Relaxed structures: I-42m Cu2CdGeTe4(103) on P63/mmc MoS2(0001)

1 cell of Cu2CdGeTe4(103) on 8 of MoS2(0001), with [010] along [11-20]; the film is strained by +3.2% and +0.1% in the plane and −1.7% along its normal. The learned potential PET-MAD placed the film on the substrate, for up to three pairs of terminations. DFT then relaxed up to 6 Å on each side of the interface, with the rest of the substrate held and the rest of the film rigid, and the same atoms of each slab alone.

The strained slab of I-42m Cu2CdGeTe4(103) alone (7 Cd, 14 Cu, 7 Ge and 28 Te atoms), relaxed in r2SCAN+rVV10:
56
Lattice="-6.3495 0 0 3.1748 -10.9977 0 0 0 35.84" pbc="T T F"
Te -0.555 -10.128 6.768
Te -0.755 -5.591 7.293
Cu -2.005 -0.628 7.576
Cd 0.665 -7.833 7.938
Te -0.041 -1.827 8.329
Cu 0.847 -4.266 8.586
Ge -1.989 -10.539 8.918
Te -3.359 -8.332 9.473
Cu -1.707 -6.3 9.556
Te -3.502 -4.443 10.055
Cd -1.924 -2.09 10.496
Te -0.409 -10.819 11.025
Cu 1.277 -8.886 11.311
Te -0.222 -6.81 11.592
Ge 1.26 -4.707 12.167
Te -0.21 -2.585 12.746
Cu -5.09 -0.486 12.996
Te -3.589 -9.546 13.311
Cd -1.916 -7.291 13.806
Te -3.58 -5.026 14.302
Cu -1.914 -3.085 14.61
Te -3.391 -0.99 14.861
Ge 1.26 -9.876 15.453
Te -0.21 -7.754 16.032
Cu 1.259 -5.655 16.283
Te -0.414 -3.718 16.597
Cd -5.091 -1.463 17.092
Te 2.77 -10.196 17.588
Cu -1.914 -8.255 17.896
Te -3.391 -6.16 18.147
Ge -1.914 -4.048 18.739
Te -3.385 -1.926 19.318
Cu 1.259 -10.825 19.569
Te -0.414 -8.887 19.883
Cd 1.258 -6.632 20.378
Te -0.405 -4.367 20.874
Cu -5.089 -2.426 21.182
Te -0.216 -0.332 21.434
Ge -1.914 -9.217 22.025
Te -3.385 -7.096 22.604
Cu -1.915 -4.996 22.855
Te -3.589 -3.059 23.169
Cd -1.916 -0.804 23.664
Te -0.397 -9.541 24.156
Cu 1.274 -7.599 24.489
Te -0.231 -5.52 24.729
Ge -5.088 -3.427 25.311
Te -0.172 -1.275 25.858
Cu -1.816 -10.23 26.186
Te -3.479 -8.247 26.425
Cd -1.973 -5.815 26.999
Cu -2.322 -1.642 27.066
Te -3.731 -3.679 27.517
Ge 0.786 -8.463 27.9
Te -0.299 -10.719 28.216
Te -0.12 -6.476 29.067

The interface (7 Cd, 14 Cu, 7 Ge, 32 Mo, 64 S and 28 Te atoms), relaxed in r2SCAN+rVV10:
152
Lattice="-6.3495 0 0 3.1748 -10.9977 0 0 0 60.48" pbc="T T F"
S -1.589 -10.08 6.94
S 1.586 -10.08 6.94
S -3.176 -7.33 6.94
S -0.001 -7.33 6.94
S -4.763 -4.581 6.94
S -1.589 -4.581 6.94
S -3.176 -1.832 6.94
S -0.001 -1.832 6.94
Mo -3.177 -9.164 8.496
Mo -0.002 -9.164 8.496
Mo -1.59 -6.415 8.496
Mo 1.585 -6.415 8.496
Mo -3.177 -3.666 8.496
Mo -0.002 -3.666 8.496
Mo -4.764 -0.916 8.496
Mo -1.59 -0.916 8.496
S -1.589 -10.079 10.052
S 1.585 -10.079 10.052
S -3.177 -7.33 10.052
S -0.002 -7.33 10.052
S -4.764 -4.58 10.052
S -1.589 -4.58 10.052
S -3.177 -1.831 10.052
S -0.002 -1.831 10.052
S -3.175 -9.165 13.101
S 0 -9.165 13.101
S -1.587 -6.415 13.101
S 1.587 -6.415 13.101
S -3.175 -3.666 13.101
S 0 -3.666 13.101
S -4.762 -0.916 13.101
S -1.587 -0.916 13.101
Mo -1.587 -10.081 14.657
Mo 1.587 -10.081 14.657
Mo -3.175 -7.332 14.657
Mo 0 -7.332 14.657
Mo -4.762 -4.582 14.657
Mo -1.587 -4.582 14.657
Mo -3.175 -1.833 14.657
Mo 0 -1.833 14.657
S -3.175 -9.165 16.213
S 0 -9.165 16.213
S -1.587 -6.415 16.213
S 1.587 -6.415 16.213
S -3.175 -3.666 16.213
S 0 -3.666 16.213
S -4.762 -0.916 16.213
S -1.587 -0.916 16.213
S -1.587 -10.081 19.303
S 1.587 -10.081 19.303
S -3.175 -7.332 19.303
S 0 -7.332 19.303
S -4.762 -4.582 19.303
S -1.587 -4.582 19.303
S -3.175 -1.833 19.303
S 0 -1.833 19.303
Mo -3.175 -9.165 20.858
Mo 0 -9.165 20.858
Mo -1.587 -6.415 20.858
Mo 1.587 -6.415 20.858
Mo -3.175 -3.666 20.858
Mo 0 -3.666 20.858
Mo -4.762 -0.916 20.858
Mo -1.587 -0.916 20.858
S -1.587 -10.081 22.414
S 1.587 -10.081 22.414
S -3.175 -7.332 22.414
S 0 -7.332 22.414
S -4.762 -4.582 22.414
S -1.587 -4.582 22.414
S -3.175 -1.833 22.414
S 0 -1.833 22.414
S -3.178 -9.17 25.46
S -0.004 -9.159 25.466
S -1.588 -6.403 25.46
S 1.579 -6.403 25.459
S -3.177 -3.66 25.478
S -0.005 -3.658 25.472
S -4.763 -0.912 25.471
S -1.596 -0.911 25.469
Mo -1.59 -10.075 27.023
Mo 1.583 -10.074 27.021
Mo -3.18 -7.332 26.999
Mo -0.004 -7.325 27.017
Mo -4.767 -4.576 27.027
Mo -1.589 -4.578 27.032
Mo -3.179 -1.827 27.029
Mo -0.005 -1.821 27.022
S -3.179 -9.155 28.575
S -0.004 -9.156 28.58
S -1.605 -6.427 28.561
S 1.594 -6.42 28.564
S -3.179 -3.662 28.593
S -0.002 -3.648 28.577
S -4.767 -0.907 28.584
S -1.593 -0.904 28.577
Te -0.188 -5.704 31.493
Te -0.34 -1.441 32.108
Ge 0.759 -3.672 32.522
Te -3.782 -8.46 32.771
Cu -2.363 -10.496 33.18
Cd -2.12 -6.33 33.457
Te -3.495 -3.836 33.953
Cu -1.837 -1.862 34.155
Te -0.238 -10.85 34.425
Ge 1.214 -8.716 34.998
Te -0.267 -6.617 35.632
Cu 1.216 -4.515 35.836
Te -0.446 -2.571 36.195
Cd -5.125 -0.304 36.646
Te -3.649 -9.081 37.162
Cu -1.983 -7.14 37.47
Te -3.46 -5.045 37.722
Ge -1.984 -2.933 38.313
Te -3.454 -0.811 38.892
Cu 1.19 -9.71 39.143
Te -0.483 -7.772 39.457
Cd 1.189 -5.517 39.952
Te -0.474 -3.252 40.448
Cu -5.158 -1.311 40.756
Te 2.889 -10.214 41.008
Ge -1.984 -8.102 41.599
Te -3.454 -5.981 42.178
Cu -1.985 -3.881 42.429
Te -3.658 -1.944 42.743
Cd 1.189 -10.687 43.238
Te -0.474 -8.422 43.735
Cu 1.192 -6.481 44.042
Te -0.285 -4.386 44.294
Ge -5.159 -2.274 44.885
Te -0.279 -0.152 45.464
Cu -1.985 -9.051 45.715
Te -3.658 -7.113 46.03
Cd -1.986 -4.859 46.525
Te -3.649 -2.594 47.021
Cu -1.983 -0.653 47.329
Te -0.285 -9.556 47.58
Ge 1.191 -7.443 48.172
Te -0.284 -5.335 48.723
Cu -5.141 -3.258 49.022
Te -0.474 -1.311 49.302
Cd -2.001 -10.045 49.838
Te -3.571 -7.695 50.267
Cu -1.76 -5.838 50.776
Te -3.433 -3.803 50.867
Ge -2.059 -1.602 51.402
Cu 0.757 -7.829 51.726
Te -0.107 -10.321 51.985
Cd 0.573 -4.323 52.395
Cu -5.259 -0.525 52.727
Te -0.869 -6.565 53.055
Te -0.645 -2.013 53.551

The strained slab of I-42m Cu2CdGeTe4(103) alone (7 Cd, 14 Cu, 7 Ge and 28 Te atoms), relaxed in r2SCAN+rVV10:
56
Lattice="-6.3495 0 0 3.1748 -10.9977 0 0 0 35.84" pbc="T T F"
Te -0.233 -5.655 6.761
Te -0.385 -1.439 7.67
Ge 0.749 -3.684 7.886
Te -3.764 -8.451 8.328
Cu -2.387 -10.514 8.755
Cd -2.032 -6.309 8.866
Te -3.566 -3.89 9.427
Cu -1.907 -1.919 9.69
Te -0.244 -10.862 9.961
Ge 1.205 -8.718 10.526
Te -0.293 -6.626 11.124
Cu 1.199 -4.539 11.362
Te -0.468 -2.596 11.703
Cd -5.149 -0.326 12.168
Te -3.658 -9.089 12.679
Cu -1.992 -7.148 12.987
Te -3.469 -5.053 13.238
Ge -1.992 -2.941 13.83
Te -3.463 -0.82 14.409
Cu 1.182 -9.718 14.66
Te -0.492 -7.781 14.974
Cd 1.181 -5.526 15.469
Te -0.483 -3.261 15.965
Cu -5.167 -1.32 16.273
Te 2.881 -10.223 16.525
Ge -1.992 -8.111 17.116
Te -3.463 -5.989 17.695
Cu -1.993 -3.89 17.946
Te -3.667 -1.952 18.26
Cd 1.181 -10.695 18.755
Te -0.483 -8.43 19.252
Cu 1.183 -6.489 19.559
Te -0.294 -4.395 19.811
Ge -5.167 -2.282 20.402
Te -0.288 -0.161 20.981
Cu -1.993 -9.059 21.232
Te -3.667 -7.122 21.546
Cd -1.994 -4.867 22.041
Te -3.658 -2.602 22.538
Cu -1.992 -0.661 22.846
Te -0.294 -9.564 23.097
Ge 1.182 -7.452 23.688
Te -0.292 -5.344 24.24
Cu -5.149 -3.267 24.539
Te -0.483 -1.32 24.819
Cd -2.01 -10.053 25.355
Te -3.58 -7.704 25.784
Cu -1.769 -5.846 26.293
Te -3.441 -3.812 26.384
Ge -2.068 -1.61 26.919
Cu 0.748 -7.838 27.243
Te -0.116 -10.329 27.502
Cd 0.565 -4.331 27.912
Cu -5.268 -0.533 28.244
Te -0.878 -6.573 28.572
Te -0.654 -2.022 29.068
